Relaxed surfaces of Ti5Al2C3 (R-3m)

Miller indices refer to the conventional cell with roughly a = 3.0 Å, c = 48.3 Å. A slab's termination, or an adsorbate's site, needn't be the most stable one. Unless it was free, the lattice is the bulk crystal's, which may come from another functional.

A (0001) slab with Al2C2Ti3 beyond the crystal's formula (Al4C5Ti8), relaxed in PBEsol:
17
Lattice="3.0453 0 0 -1.5227 2.6373 0 0 0 40.0337" pbc="T T F"
Al 0 0 7.406
Ti 1.523 0.879 9.627
C 0 1.758 10.711
Ti 0 0 11.98
C 1.523 0.879 13.266
Ti 0 1.758 14.333
Al 0 0 16.616
Ti 0 1.758 18.88
C 1.523 0.879 20.017
Ti 0 0 21.153
Al 0 1.758 23.418
Ti 0 0 25.701
C 1.523 0.879 26.768
Ti 0 1.758 28.054
C 0 0 29.323
Ti 1.523 0.879 30.406
Al 0 1.758 32.627

A (0001) slab with Ti beyond the crystal's formula (Al2C3Ti6), relaxed in PBEsol:
11
Lattice="3.0453 0 0 -1.5227 2.6373 0 0 0 30.7715" pbc="T T F"
Ti 0 0 7.455
C 1.523 0.879 8.561
Ti 0 1.758 9.718
Al 0 0 11.981
Ti 0 1.758 14.253
C 1.523 0.879 15.386
Ti 0 0 16.519
Al 0 1.758 18.79
Ti 0 0 21.054
C 1.523 0.879 22.21
Ti 0 1.758 23.317
